Relaxed structures from a DFT study of a vacancy of Si in Si3N4 (P63/m)

They can include metastable forms and reference structures, such as a clean host or a free molecule. Learned potentials proposed many of the starting structures, and made any amorphous part.

A periodic cell (N96Si71, net moment 2 μB), relaxed in HSE06:
167
Lattice="0 -13.1593 0 11.3963 -6.5797 0 -3.7988 6.5797 11.6104" pbc="T T T"
N 8.628 -15.328 0.738
Si 5.395 -14.701 0.719
N 5.194 -12.985 0.706
N 1.341 -11.194 0.718
N 8.951 -11.154 0.728
Si -0.238 -10.481 0.733
N 4.829 -8.746 0.725
Si 1.615 -8.108 0.749
Si 9.215 -8.1 0.729
Si 6.233 -7.729 0.699
N 1.413 -6.385 0.73
N 8.983 -6.382 0.723
N 5.16 -4.592 0.719
Si 3.575 -3.904 0.721
N 1.061 -2.196 0.696
N 3.803 -2.196 0.723
Si 2.434 -1.15 0.709
Si 10.015 -14.279 0.764
Si 7.353 -10.48 0.77
N 0.001 -8.759 0.773
N 7.612 -8.761 0.795
N 3.743 -11.009 2.139
N 10.134 -8.485 2.141
N 6.215 -6.731 2.079
N 10.357 -17.592 2.189
Si 7.827 -15.833 2.186
N 6.234 -15.142 2.176
N 2.374 -13.376 2.169
N 9.946 -13.291 2.21
Si 5.105 -12.058 2.154
Si 2.162 -11.656 2.17
Si 9.788 -11.539 2.18
N 6.439 -10.965 2.151
Si 4.072 -9.31 2.187
N 2.495 -8.541 2.203
Si 8.959 -5.471 2.192
Si 1.381 -5.434 2.177
Si 6.014 -5.028 2.171
N 0.019 -4.381 2.158
N 2.78 -4.413 2.176
N 7.614 -4.389 2.198
Si 0.277 -2.677 2.157
N 8.636 -15.323 3.63
Si 5.394 -14.698 3.628
Si 10.021 -14.271 3.634
N 5.163 -12.981 3.629
N 1.34 -11.197 3.626
N 9.011 -10.879 3.63
Si -0.234 -10.477 3.627
Si 6.557 -10.054 3.629
N 8.222 -9.609 3.629
N 5.047 -9.097 3.631
N 0.003 -8.755 3.631
Si 9.301 -8.215 3.629
Si 1.617 -8.104 3.631
N 8.916 -6.494 3.631
N 1.404 -6.381 3.629
N 5.17 -4.611 3.628
Si 3.585 -3.916 3.629
N 1.062 -2.204 3.625
N 3.807 -2.205 3.626
Si 2.437 -1.159 3.622
Si 5.105 -12.058 5.103
Si 2.163 -11.655 5.081
N 3.744 -11.008 5.12
N 6.439 -10.965 5.108
Si 4.074 -9.308 5.078
N 2.497 -8.539 5.058
N -1.45 -6.711 5.059
Si 8.961 -5.47 5.069
Si 1.381 -5.435 5.081
Si -1.608 -4.96 5.081
Si 6.016 -5.026 5.087
N 0.018 -4.382 5.096
N 2.781 -4.414 5.082
N 7.615 -4.389 5.061
Si 0.276 -2.678 5.094
Si 7.828 -2.673 5.074
N 6.235 -1.984 5.08
N -1.263 -1.907 5.117
N 2.375 -0.217 5.074
N -1.039 2.149 5.067
N 6.179 -6.727 5.201
N 8.63 -15.327 6.523
N 1.342 -11.193 6.534
N 8.949 -11.153 6.533
Si -0.237 -10.48 6.521
Si 7.352 -10.478 6.489
N 0.002 -8.758 6.488
N 4.83 -8.752 6.545
N 7.61 -8.758 6.46
Si 1.617 -8.108 6.512
Si 9.214 -8.099 6.53
Si -1.379 -7.698 6.507
N 1.413 -6.385 6.528
N 8.988 -6.381 6.538
N 5.161 -4.596 6.54
Si 3.575 -3.907 6.538
N 3.804 -2.198 6.528
Si 5.396 -1.542 6.535
Si 2.434 -1.153 6.53
N 5.196 -12.985 6.551
Si 6.23 -7.73 6.572
N 1.06 -2.198 6.554
Si 5.178 -12.006 7.984
N 3.797 -10.966 7.987
N 6.576 -10.975 7.972
Si 4.015 -9.252 7.992
N 2.428 -8.554 7.978
N -1.416 -6.773 7.97
N 6.19 -6.794 8.035
Si 1.374 -5.433 7.98
Si 6.001 -5.073 7.988
Si -1.605 -5.049 7.978
N -0.008 -4.393 7.978
N 2.774 -4.41 7.99
N 7.591 -4.388 7.974
Si 0.218 -2.681 7.986
Si 7.817 -2.675 7.974
N -1.368 -1.97 7.99
N 6.233 -1.976 7.985
N 2.394 -0.2 7.97
Si -2.43 1.153 7.985
Si 2.201 1.524 7.978
N -1.035 2.184 7.978
Si 7.377 -10.487 9.429
N -0.001 -8.77 9.421
N 4.818 -8.759 9.449
N 7.597 -8.773 9.442
Si 1.592 -8.102 9.429
Si -1.379 -7.726 9.421
N 1.409 -6.377 9.432
N -2.435 -4.608 9.433
N 5.167 -4.613 9.439
Si 3.584 -3.911 9.444
N 1.02 -2.179 9.433
N 3.802 -2.195 9.439
Si -2.208 -1.521 9.441
Si 5.394 -1.52 9.433
Si 2.42 -1.155 9.413
N -2.391 0.202 9.436
N 5.213 0.206 9.436
N 1.365 1.968 9.43
Si -0.218 2.673 9.429
N -2.775 4.405 9.423
Si 6.215 -7.733 9.472
N 2.392 -0.213 10.847
Si 5.167 -12.005 10.886
N 3.789 -10.969 10.899
N 6.562 -10.974 10.885
Si 4.014 -9.257 10.897
N 2.431 -8.557 10.879
N -1.406 -6.777 10.873
N 6.184 -6.775 10.916
Si 1.379 -5.427 10.883
Si -1.597 -5.053 10.884
Si 5.995 -5.05 10.894
N -0.002 -4.384 10.885
N 2.778 -4.4 10.899
N 7.592 -4.391 10.885
Si 0.217 -2.669 10.887
Si 7.819 -2.678 10.873
N -1.372 -1.974 10.894
N 6.235 -1.967 10.881
Si -2.425 1.147 10.888
Si 2.199 1.509 10.884
N -1.026 2.171 10.88

A periodic cell (N96Si71, charge -1, net moment 1 μB), relaxed in HSE06:
167
Lattice="0 -13.1593 0 11.3963 -6.5797 0 -3.7988 6.5797 11.6104" pbc="T T T"
Si 11.146 -17.062 0.74
N 8.626 -15.317 0.736
Si 5.394 -14.698 0.72
N 5.181 -12.981 0.702
N 1.335 -11.191 0.719
N 8.948 -11.158 0.723
N 4.841 -8.772 0.723
Si 1.616 -8.108 0.75
Si 9.197 -8.099 0.725
N 1.414 -6.383 0.73
N 9.031 -6.379 0.712
N 5.176 -4.553 0.71
Si 3.593 -3.903 0.721
N 1.055 -2.19 0.696
N 3.798 -2.188 0.723
Si 2.43 -1.147 0.711
Si 10.014 -14.277 0.761
Si 7.349 -10.465 0.759
N 0 -8.757 0.773
N 7.607 -8.766 0.773
Si 6.226 -7.678 0.792
N 3.739 -11.003 2.143
N 6.442 -10.972 2.146
N 10.125 -8.492 2.139
N 6.265 -6.722 2.107
N 10.337 -17.59 2.19
Si 7.82 -15.83 2.186
N 6.241 -15.106 2.175
N 2.366 -13.37 2.171
N 9.951 -13.286 2.207
Si 5.101 -12.053 2.151
Si 2.16 -11.648 2.173
Si 9.788 -11.535 2.175
Si 4.081 -9.298 2.182
N 2.494 -8.54 2.204
Si 8.906 -5.478 2.187
Si 1.387 -5.429 2.175
Si 6.013 -5.112 2.163
N 0.02 -4.378 2.156
N 2.783 -4.407 2.173
N 7.599 -4.364 2.197
Si 0.268 -2.671 2.156
N 8.635 -15.306 3.629
Si 5.391 -14.694 3.623
Si 10.022 -14.266 3.632
N 5.152 -12.977 3.628
N 1.333 -11.196 3.629
N 9.013 -10.878 3.629
Si -0.247 -10.477 3.622
Si 6.557 -10.058 3.622
N 8.221 -9.61 3.632
N 5.049 -9.11 3.641
N 0.003 -8.752 3.632
Si 9.294 -8.207 3.626
Si 1.618 -8.103 3.63
N 8.94 -6.488 3.646
N 1.405 -6.378 3.627
N 5.188 -4.552 3.613
Si 3.599 -3.91 3.62
N 1.056 -2.198 3.626
N 3.8 -2.194 3.626
Si 2.431 -1.154 3.624
Si 5.1 -12.057 5.102
Si 2.157 -11.655 5.085
N 3.737 -11.012 5.125
N 6.44 -10.973 5.104
Si 4.075 -9.312 5.084
N 2.498 -8.539 5.06
N -1.446 -6.706 5.06
Si 8.962 -5.465 5.07
Si 1.386 -5.431 5.077
Si -1.607 -4.955 5.079
Si 6.012 -5 5.052
N 0.021 -4.38 5.096
N 2.785 -4.411 5.075
N 7.619 -4.379 5.061
Si 0.271 -2.674 5.094
Si 7.831 -2.667 5.068
N 6.238 -1.972 5.078
N -1.269 -1.914 5.118
N 2.367 -0.217 5.081
N -1.04 2.161 5.073
N 6.038 -6.678 5.265
N 7.597 -8.748 6.437
N 8.63 -15.321 6.522
N 1.34 -11.194 6.54
N 8.947 -11.148 6.531
Si -0.235 -10.475 6.524
Si 7.347 -10.473 6.483
N 0.005 -8.752 6.492
Si 1.62 -8.105 6.512
Si 9.208 -8.093 6.526
Si -1.378 -7.694 6.507
N 1.415 -6.383 6.525
N 9.006 -6.376 6.542
N 5.173 -4.589 6.534
Si 3.578 -3.91 6.531
N 3.805 -2.2 6.526
Si 5.397 -1.541 6.533
Si 2.432 -1.155 6.539
N 5.192 -12.985 6.551
N 4.83 -8.79 6.561
Si 6.204 -7.735 6.566
N 1.057 -2.198 6.555
Si 5.178 -12.009 7.986
N 3.791 -10.978 7.996
N 6.576 -10.974 7.968
Si 4.012 -9.268 8.001
N 2.429 -8.554 7.979
N -1.417 -6.77 7.97
N 6.179 -6.795 8.03
Si 1.374 -5.431 7.977
Si 6.008 -5.072 7.981
Si -1.607 -5.045 7.977
N -0.01 -4.391 7.974
N 2.777 -4.414 7.984
N 7.597 -4.388 7.974
Si 0.215 -2.679 7.99
Si 7.818 -2.674 7.972
N -1.375 -1.973 7.987
N 6.233 -1.977 7.983
N 2.389 -0.207 7.98
Si -2.421 1.155 7.985
Si 2.196 1.514 7.987
N -1.033 2.193 7.982
Si 7.375 -10.482 9.428
N -0.001 -8.766 9.423
N 7.596 -8.768 9.433
Si 1.594 -8.1 9.43
Si -1.38 -7.724 9.422
N 1.404 -6.376 9.426
N -2.438 -4.606 9.431
N 5.17 -4.611 9.432
Si 3.584 -3.909 9.441
N 1.018 -2.184 9.434
N 3.8 -2.196 9.431
Si -2.206 -1.52 9.443
Si 5.392 -1.523 9.434
Si 2.415 -1.154 9.44
N -2.385 0.205 9.437
N 5.224 0.204 9.434
N 1.367 1.969 9.434
Si -0.212 2.675 9.435
N -2.776 4.407 9.422
N 4.817 -8.762 9.452
Si 6.21 -7.733 9.469
Si 5.174 -12.008 10.889
N 3.795 -10.971 10.894
N 6.562 -10.963 10.88
Si 4.014 -9.261 10.902
N 2.434 -8.546 10.878
N -1.415 -6.775 10.873
N 6.187 -6.773 10.911
Si 1.374 -5.426 10.88
Si -1.602 -5.05 10.885
Si 5.994 -5.047 10.891
N -0.008 -4.388 10.878
N 2.778 -4.41 10.89
N 7.593 -4.39 10.883
Si 0.226 -2.672 10.899
Si 7.815 -2.676 10.874
N -1.372 -1.976 10.895
N 6.231 -1.975 10.878
N 2.381 -0.215 10.866
Si -2.42 1.151 10.89
Si 2.2 1.502 10.9
N -1.026 2.178 10.882

A periodic cell (N96Si71, charge -2), relaxed in HSE06:
167
Lattice="0 -13.1593 0 11.3963 -6.5797 0 -3.7988 6.5797 11.6104" pbc="T T T"
Si 11.143 -17.06 0.741
N 8.623 -15.319 0.736
Si 5.394 -14.7 0.721
N 5.182 -12.981 0.702
N 1.331 -11.194 0.718
N 8.946 -11.164 0.723
N 4.839 -8.778 0.716
Si 1.614 -8.107 0.749
Si 9.196 -8.101 0.724
N 1.417 -6.382 0.732
N 9.038 -6.381 0.71
N 5.176 -4.554 0.717
Si 3.596 -3.905 0.727
N 1.051 -2.19 0.697
N 3.797 -2.187 0.722
Si 2.427 -1.149 0.712
Si 10.011 -14.277 0.757
Si 7.349 -10.468 0.759
N -0.001 -8.756 0.774
N 7.607 -8.771 0.756
Si 6.227 -7.683 0.774
N 3.732 -11.006 2.134
N 6.438 -10.966 2.148
N 10.117 -8.502 2.139
N 6.282 -6.727 2.072
N 10.334 -17.583 2.185
Si 7.818 -15.837 2.188
N 6.239 -15.106 2.175
N 2.362 -13.374 2.171
N 9.95 -13.288 2.206
Si 5.099 -12.05 2.151
Si 2.153 -11.651 2.173
Si 9.786 -11.537 2.176
Si 4.077 -9.301 2.177
N 2.49 -8.541 2.203
Si 8.907 -5.48 2.188
Si 1.39 -5.427 2.178
Si 6.012 -5.128 2.181
N 0.02 -4.38 2.158
N 2.783 -4.404 2.178
N 7.598 -4.368 2.196
Si 0.262 -2.672 2.158
N 8.629 -15.304 3.629
Si 5.39 -14.691 3.627
Si 10.016 -14.27 3.631
N 5.146 -12.972 3.627
N 1.324 -11.197 3.628
N 9.009 -10.879 3.628
Si -0.263 -10.483 3.629
Si 6.55 -10.043 3.628
N 8.217 -9.609 3.629
N 5.035 -9.114 3.63
N -0.002 -8.755 3.632
Si 9.284 -8.2 3.63
Si 1.612 -8.105 3.63
N 8.978 -6.482 3.631
N 1.405 -6.378 3.628
N 5.184 -4.594 3.631
Si 3.617 -3.925 3.63
N 1.049 -2.196 3.626
N 3.802 -2.2 3.625
Si 2.431 -1.161 3.624
Si 5.099 -12.05 5.103
Si 2.154 -11.651 5.083
N 3.732 -11.007 5.122
N 6.438 -10.966 5.108
Si 4.079 -9.301 5.086
N 2.491 -8.54 5.057
N -1.446 -6.708 5.058
Si 8.908 -5.48 5.074
Si 1.389 -5.427 5.079
Si 6.012 -5.127 5.082
Si -1.611 -4.957 5.08
N 0.019 -4.381 5.096
N 2.784 -4.407 5.082
N 7.599 -4.368 5.068
Si 0.261 -2.673 5.094
Si 7.818 -2.676 5.07
N -1.28 -1.923 5.121
N 6.24 -1.947 5.078
N 2.362 -0.215 5.076
N -1.062 2.157 5.073
N 6.282 -6.725 5.193
N 8.625 -15.316 6.523
N 1.333 -11.193 6.538
N 8.942 -11.165 6.532
Si -0.25 -10.481 6.517
Si 7.345 -10.465 6.496
N 0.001 -8.755 6.492
N 4.839 -8.777 6.548
N 7.607 -8.77 6.504
Si 1.617 -8.107 6.511
Si 9.195 -8.1 6.536
Si -1.383 -7.697 6.506
Si 6.226 -7.682 6.491
N 1.413 -6.384 6.525
N 5.178 -4.554 6.546
Si 3.596 -3.907 6.534
N 3.797 -2.19 6.526
Si 5.393 -1.541 6.532
Si 2.426 -1.152 6.534
N 5.184 -12.981 6.551
N 9.039 -6.38 6.554
N 1.05 -2.195 6.554
Si 5.172 -12.008 7.987
N 3.789 -10.972 7.992
N 6.573 -10.986 7.977
Si 4.025 -9.256 7.983
N 2.43 -8.554 7.976
N -1.415 -6.773 7.972
N 6.178 -6.795 8.025
Si 1.377 -5.429 7.975
Si 6.001 -5.078 7.967
Si -1.609 -5.048 7.975
N -0.01 -4.394 7.973
N 2.774 -4.408 7.985
N 7.597 -4.39 7.983
Si 0.213 -2.681 7.988
Si 7.815 -2.679 7.97
N -1.37 -1.977 7.996
N 6.235 -1.966 7.983
N 2.382 -0.202 7.975
Si -2.422 1.152 7.985
Si 2.194 1.522 7.986
N -1.035 2.198 7.987
Si 7.372 -10.479 9.428
N 0.001 -8.765 9.426
N 4.818 -8.764 9.448
Si 1.597 -8.101 9.427
Si -1.38 -7.727 9.422
N 1.406 -6.377 9.425
N -2.44 -4.609 9.431
N 5.171 -4.61 9.434
Si 3.587 -3.912 9.439
N 1.019 -2.189 9.432
N 3.799 -2.196 9.426
Si -2.208 -1.522 9.444
Si 5.391 -1.523 9.431
Si 2.414 -1.155 9.43
N -2.379 0.204 9.442
N 5.214 0.203 9.436
N 1.367 1.972 9.437
Si -0.213 2.676 9.435
N -2.776 4.406 9.422
N 7.596 -8.769 9.451
Si 6.21 -7.729 9.451
Si 5.172 -12.009 10.889
N 3.794 -10.973 10.894
N 6.56 -10.964 10.881
Si 4.015 -9.263 10.897
N 2.435 -8.545 10.877
N -1.416 -6.777 10.874
N 6.185 -6.776 10.908
Si 1.374 -5.428 10.878
Si -1.605 -5.052 10.884
Si 5.992 -5.052 10.887
N -0.01 -4.391 10.874
N 2.778 -4.412 10.889
N 7.593 -4.391 10.888
Si 0.224 -2.675 10.894
Si 7.814 -2.678 10.872
N -1.372 -1.978 10.896
N 6.232 -1.974 10.876
N 2.376 -0.217 10.851
Si -2.419 1.151 10.891
Si 2.198 1.5 10.906
N -1.026 2.18 10.885

A periodic cell (N96Si71, net moment 2 μB), relaxed in DD-r2SCAN (24.8% exact exchange):
167
Lattice="0 -13.1054 0 11.3496 -6.5527 0 -3.7832 6.5527 11.5686" pbc="T T T"
N 8.591 -15.266 0.735
Si 5.373 -14.637 0.717
N 5.174 -12.928 0.704
N 1.34 -11.148 0.716
N 8.918 -11.11 0.725
Si -0.232 -10.438 0.731
N 4.808 -8.71 0.724
Si 1.608 -8.07 0.746
Si 9.178 -8.063 0.726
Si 6.209 -7.703 0.697
N 1.408 -6.355 0.728
N 8.946 -6.353 0.721
N 5.142 -4.573 0.718
Si 3.564 -3.888 0.719
N 1.056 -2.187 0.694
N 3.788 -2.186 0.72
Si 2.424 -1.147 0.707
Si 9.973 -14.222 0.76
Si 7.329 -10.438 0.767
N 0.002 -8.723 0.77
N 7.584 -8.727 0.789
Si 5.089 -12.005 2.147
N 3.73 -10.963 2.132
N 6.416 -10.918 2.144
N 10.093 -8.447 2.134
N 6.202 -6.706 2.074
Si 0.274 -2.664 2.15
N 10.318 -17.517 2.181
Si 7.793 -15.767 2.178
N 6.208 -15.078 2.169
N 2.366 -13.323 2.162
N 9.906 -13.239 2.201
Si 2.157 -11.609 2.163
Si 9.749 -11.495 2.173
Si 4.052 -9.269 2.18
N 2.483 -8.503 2.196
Si 1.377 -5.408 2.17
Si 8.925 -5.445 2.185
Si 5.99 -5.008 2.164
N 0.018 -4.361 2.151
N 2.771 -4.392 2.169
N 7.582 -4.372 2.19
N 8.599 -15.262 3.617
Si 5.372 -14.633 3.615
Si 9.978 -14.214 3.621
N 5.143 -12.925 3.616
N 1.339 -11.151 3.614
N 8.977 -10.838 3.617
Si -0.229 -10.434 3.615
Si 6.533 -10.008 3.616
N 8.187 -9.56 3.616
N 5.025 -9.058 3.618
N 0.004 -8.718 3.618
Si 9.264 -8.175 3.617
Si 1.609 -8.067 3.618
N 8.883 -6.463 3.619
N 1.398 -6.351 3.616
N 5.149 -4.596 3.615
Si 3.572 -3.899 3.616
N 1.058 -2.196 3.613
N 3.792 -2.195 3.614
Si 2.426 -1.156 3.61
N 2.485 -8.502 5.04
N -1.443 -6.686 5.041
N 7.584 -4.371 5.043
N -1.031 2.143 5.049
Si 5.089 -12.005 5.085
Si 2.158 -11.609 5.064
N 3.731 -10.962 5.101
N 6.416 -10.917 5.089
Si 4.055 -9.267 5.059
Si 1.377 -5.409 5.063
Si 8.928 -5.444 5.051
Si 5.993 -5.007 5.068
Si -1.601 -4.942 5.063
N 0.018 -4.362 5.079
N 2.771 -4.393 5.064
Si 0.273 -2.665 5.076
Si 7.794 -2.661 5.056
N 6.208 -1.974 5.062
N -1.258 -1.896 5.099
N 2.366 -0.217 5.057
N 6.164 -6.703 5.18
N 7.582 -8.723 6.44
N 8.593 -15.265 6.499
N 5.176 -12.928 6.527
N 1.341 -11.147 6.511
N 8.916 -11.109 6.51
Si -0.231 -10.437 6.498
Si 7.327 -10.436 6.466
N 0.003 -8.721 6.466
N 4.809 -8.715 6.521
Si 1.61 -8.07 6.489
Si 9.178 -8.062 6.507
Si -1.375 -7.668 6.484
Si 6.206 -7.704 6.549
N 1.408 -6.355 6.505
N 8.951 -6.352 6.514
N 5.143 -4.579 6.516
Si 3.565 -3.89 6.515
N 1.055 -2.189 6.531
N 3.79 -2.188 6.505
Si 5.374 -1.532 6.512
Si 2.423 -1.15 6.508
N 6.552 -10.929 7.943
N 2.417 -8.517 7.949
N -1.408 -6.747 7.942
Si -1.596 -5.03 7.95
N 7.561 -4.369 7.945
Si 7.783 -2.663 7.946
N 2.386 -0.2 7.943
N -1.028 2.177 7.95
Si 5.16 -11.954 7.956
N 3.783 -10.92 7.959
Si 3.997 -9.212 7.963
N 6.167 -6.768 8.004
Si 1.372 -5.407 7.952
Si 5.978 -5.053 7.959
N -0.007 -4.373 7.95
N 2.766 -4.389 7.962
Si 0.216 -2.668 7.959
N -1.362 -1.959 7.962
N 6.206 -1.965 7.957
Si -2.417 1.151 7.956
Si 2.194 1.516 7.95
Si 7.351 -10.443 9.396
N 0 -8.734 9.388
N 4.798 -8.723 9.415
N 7.567 -8.736 9.409
Si 1.586 -8.065 9.395
Si -1.373 -7.696 9.387
Si 6.189 -7.703 9.437
N 1.404 -6.348 9.398
N -2.421 -4.59 9.4
N 5.149 -4.594 9.405
Si 3.573 -3.894 9.411
N 1.016 -2.17 9.4
N 3.788 -2.185 9.405
Si -2.198 -1.511 9.408
Si 5.372 -1.51 9.4
Si 2.41 -1.152 9.381
N -2.38 0.205 9.402
N 5.192 0.208 9.402
N 1.363 1.959 9.397
Si -0.213 2.662 9.396
N -2.764 4.386 9.389
Si 5.148 -11.953 10.847
N 6.538 -10.927 10.847
N 2.42 -8.519 10.84
N -1.398 -6.751 10.834
Si 1.376 -5.402 10.844
Si -1.588 -5.034 10.845
N 0 -4.365 10.847
N 7.562 -4.371 10.846
Si 0.214 -2.657 10.849
Si 7.786 -2.666 10.835
N 6.209 -1.956 10.842
N 2.384 -0.214 10.811
Si -2.412 1.145 10.849
Si 2.192 1.501 10.845
N -1.018 2.164 10.841
N 3.775 -10.923 10.859
Si 3.996 -9.218 10.857
N 6.16 -6.749 10.876
Si 5.973 -5.031 10.855
N 2.77 -4.38 10.86
N -1.368 -1.963 10.856

A periodic cell (N96Si71, charge -1, net moment 1 μB), relaxed in DD-r2SCAN (24.8% exact exchange):
167
Lattice="0 -13.1054 0 11.3496 -6.5527 0 -3.7832 6.5527 11.5686" pbc="T T T"
Si 11.106 -16.994 0.737
N 8.59 -15.257 0.733
Si 5.372 -14.636 0.717
N 5.162 -12.926 0.699
N 1.335 -11.147 0.717
N 8.916 -11.115 0.72
N 4.821 -8.741 0.72
Si 1.61 -8.072 0.747
Si 9.161 -8.063 0.723
N 1.41 -6.355 0.727
N 8.994 -6.351 0.71
N 5.159 -4.537 0.708
Si 3.584 -3.889 0.719
N 1.051 -2.183 0.694
N 3.784 -2.18 0.72
Si 2.42 -1.145 0.709
Si 9.973 -14.222 0.757
Si 7.324 -10.424 0.757
N 0.002 -8.722 0.769
N 7.578 -8.731 0.769
Si 6.2 -7.651 0.79
Si 5.085 -12.002 2.143
N 3.727 -10.958 2.136
N 6.421 -10.926 2.139
N 10.084 -8.455 2.132
N 6.233 -6.7 2.1
N 0.021 -4.36 2.149
Si 0.266 -2.66 2.149
N 10.301 -17.517 2.182
Si 7.786 -15.767 2.177
N 6.214 -15.045 2.167
N 2.358 -13.319 2.163
N 9.912 -13.235 2.198
Si 2.155 -11.603 2.165
Si 9.749 -11.492 2.166
Si 4.064 -9.259 2.175
N 2.484 -8.504 2.196
Si 8.875 -5.452 2.179
Si 1.384 -5.404 2.167
Si 5.99 -5.096 2.156
N 2.775 -4.388 2.165
N 7.57 -4.349 2.188
N 8.599 -15.247 3.615
Si 5.37 -14.631 3.61
Si 9.981 -14.211 3.618
N 5.133 -12.921 3.615
N 1.333 -11.151 3.616
N 8.98 -10.839 3.615
Si -0.24 -10.435 3.61
Si 6.534 -10.016 3.609
N 8.187 -9.563 3.618
N 5.029 -9.075 3.629
N 0.005 -8.717 3.618
Si 9.258 -8.169 3.613
Si 1.612 -8.067 3.617
N 8.903 -6.459 3.633
N 1.4 -6.35 3.614
N 5.17 -4.534 3.6
Si 3.588 -3.894 3.607
N 1.051 -2.191 3.613
N 3.786 -2.185 3.613
Si 2.421 -1.152 3.611
N 2.487 -8.503 5.041
N -1.438 -6.683 5.041
Si 5.989 -4.98 5.033
N 7.589 -4.361 5.043
Si 7.797 -2.655 5.05
Si 5.085 -12.007 5.083
Si 2.152 -11.611 5.067
N 3.725 -10.967 5.106
N 6.419 -10.929 5.085
Si 4.057 -9.274 5.065
Si 1.384 -5.407 5.058
Si 8.928 -5.441 5.053
Si -1.598 -4.94 5.061
N 0.022 -4.362 5.077
N 2.777 -4.392 5.057
Si 0.269 -2.663 5.076
N 6.212 -1.963 5.06
N -1.264 -1.904 5.099
N 2.359 -0.219 5.063
N -1.032 2.153 5.055
N 6.02 -6.653 5.247
N 7.569 -8.715 6.415
N 8.594 -15.26 6.499
N 5.173 -12.93 6.527
N 1.339 -11.15 6.517
N 8.915 -11.105 6.508
Si -0.229 -10.434 6.5
Si 7.323 -10.434 6.459
N 4.81 -8.758 6.538
N 0.007 -8.718 6.469
Si 1.614 -8.07 6.489
Si 9.172 -8.057 6.502
Si -1.372 -7.666 6.484
Si 6.18 -7.712 6.544
N 1.411 -6.355 6.501
N 8.97 -6.348 6.519
N 5.156 -4.572 6.509
Si 3.569 -3.896 6.507
N 1.052 -2.191 6.532
N 3.791 -2.192 6.503
Si 5.375 -1.533 6.51
Si 2.422 -1.154 6.516
N 6.553 -10.929 7.939
N 2.419 -8.519 7.95
N -1.409 -6.745 7.942
Si 1.372 -5.407 7.948
Si -1.597 -5.028 7.948
N -0.007 -4.374 7.945
N 7.567 -4.371 7.945
Si 7.785 -2.663 7.943
Si 5.16 -11.959 7.957
N 3.778 -10.935 7.967
Si 3.994 -9.231 7.972
N 6.155 -6.771 7.998
Si 5.985 -5.054 7.951
N 2.77 -4.395 7.955
Si 0.214 -2.668 7.961
N -1.369 -1.964 7.958
N 6.207 -1.969 7.954
N 2.381 -0.21 7.952
Si -2.408 1.152 7.957
Si 2.19 1.504 7.959
N -1.024 2.184 7.954
Si 7.35 -10.44 9.393
N 0.001 -8.732 9.389
N 4.797 -8.729 9.417
N 7.567 -8.732 9.399
Si 1.588 -8.065 9.396
Si -1.374 -7.696 9.388
Si 6.184 -7.705 9.433
N 1.401 -6.349 9.392
N -2.423 -4.589 9.397
N 5.153 -4.595 9.398
Si 3.574 -3.895 9.407
N 1.013 -2.177 9.401
N 3.787 -2.188 9.398
Si -2.196 -1.512 9.409
Si 5.371 -1.515 9.4
Si 2.406 -1.152 9.408
N -2.374 0.206 9.403
N 5.204 0.204 9.4
N 1.365 1.959 9.4
Si -0.207 2.662 9.401
N -2.764 4.387 9.388
Si 5.156 -11.957 10.85
N 6.539 -10.918 10.841
N 2.424 -8.511 10.839
N -1.407 -6.751 10.834
Si 1.372 -5.403 10.84
Si -1.593 -5.033 10.846
N -0.006 -4.371 10.838
N 7.564 -4.372 10.844
Si 7.783 -2.665 10.835
N 6.206 -1.966 10.839
N 2.374 -0.217 10.827
N -1.018 2.169 10.843
N 3.782 -10.927 10.854
Si 3.996 -9.224 10.862
N 6.163 -6.749 10.87
Si 5.973 -5.03 10.851
N 2.771 -4.391 10.85
Si 0.224 -2.662 10.859
N -1.366 -1.967 10.855
Si -2.406 1.148 10.851
Si 2.194 1.493 10.86
